Relaxed surfaces of Nb6Mn6ZnSi4Ga (P3)

Miller indices refer to the conventional cell with roughly a = 6.6 Å, c = 7.2 Å. A slab's termination, or an adsorbate's site, needn't be the most stable one. Unless it was free, the lattice is the bulk crystal's, which may come from another functional.

A (02-21) slab (4 Ga, 24 Mn, 24 Nb, 16 Si and 4 Zn atoms, net moment 63.2 μB), relaxed in r2SCAN with the first 31 atoms held:
72
Lattice="6.5954 0 0 -3.2977 15.3864 0 0 0 26.7011" pbc="T T F"
Mn 2.463 6.557 11.356
Mn -1.649 10.425 11.387
Mn 2.466 14.261 11.384
Nb 1.395 0.858 11.594
Si 0 14.43 11.812
Zn 3.298 8.745 12.034
Nb 0.543 8.738 12.059
Ga 0 3.076 12.25
Nb 4.657 1.208 12.467
Mn 2.493 3.249 12.681
Mn 4.964 7.092 12.694
Mn 2.454 10.942 12.681
Nb -1.924 12.959 12.866
Si 0 11.122 13.134
Si 3.298 5.447 13.353
Nb 0.587 5.467 13.368
Si 3.298 15.138 13.579
Nb 1.337 13.336 13.81
Mn 4.947 3.792 14.039
Mn 2.466 7.628 14.035
Mn -0.834 15.31 14.007
Nb -1.903 9.612 14.245
Si 0 7.797 14.464
Nb 0.543 2.105 14.711
Zn 3.298 2.112 14.686
Ga 3.298 11.829 14.902
Nb 1.36 9.961 15.119
Mn 4.964 0.459 15.345
Mn 2.454 4.309 15.333
Mn -0.805 12.002 15.333
Nb 4.672 6.326 15.518
Mn 1.706 4.779 7.579
Si -0.068 3.167 7.933
Nb 3.932 3.349 8.322
Mn 1.779 1.762 8.731
Mn -0.718 5.448 8.758
Si 3.416 5.791 9.046
Nb 1.345 7.389 9.141
Zn -3.214 15.285 9.183
Ga -0.054 9.728 9.454
Nb 3.853 0.08 9.554
Mn 2.474 9.862 9.948
Mn 5.758 2.095 10.002
Nb 4.745 7.791 9.963
Mn -1.515 13.657 10.029
Nb 1.411 4.174 10.229
Si 3.327 2.379 10.583
Si 3.28 12.112 10.615
Nb 0.625 12.074 10.858
Si -0.007 6.332 11.006
Nb 4.625 4.574 11.191
Si 0.005 4.487 15.741
Nb -2.703 14.241 15.969
Si 0.015 14.199 16.023
Nb 1.352 6.647 16.337
Si 3.29 8.51 16.288
Mn 2.462 0.98 16.686
Mn -0.825 8.532 16.758
Mn 1.689 12.573 16.756
Nb 4.694 3.048 16.9
Si -0.014 1.207 17.033
Nb 3.93 10.958 17.228
Zn 0.149 10.713 17.499
Nb 1.409 3.321 17.636
Ga 3.288 5.27 17.654
Mn -0.606 5.373 18.04
Mn -0.832 13.044 18.018
Nb 1.445 15.156 18.079
Si 3.315 13.28 18.474
Nb 1.429 0.086 18.79
Si 3.333 1.86 18.878
Mn 5.913 2.289 19.228
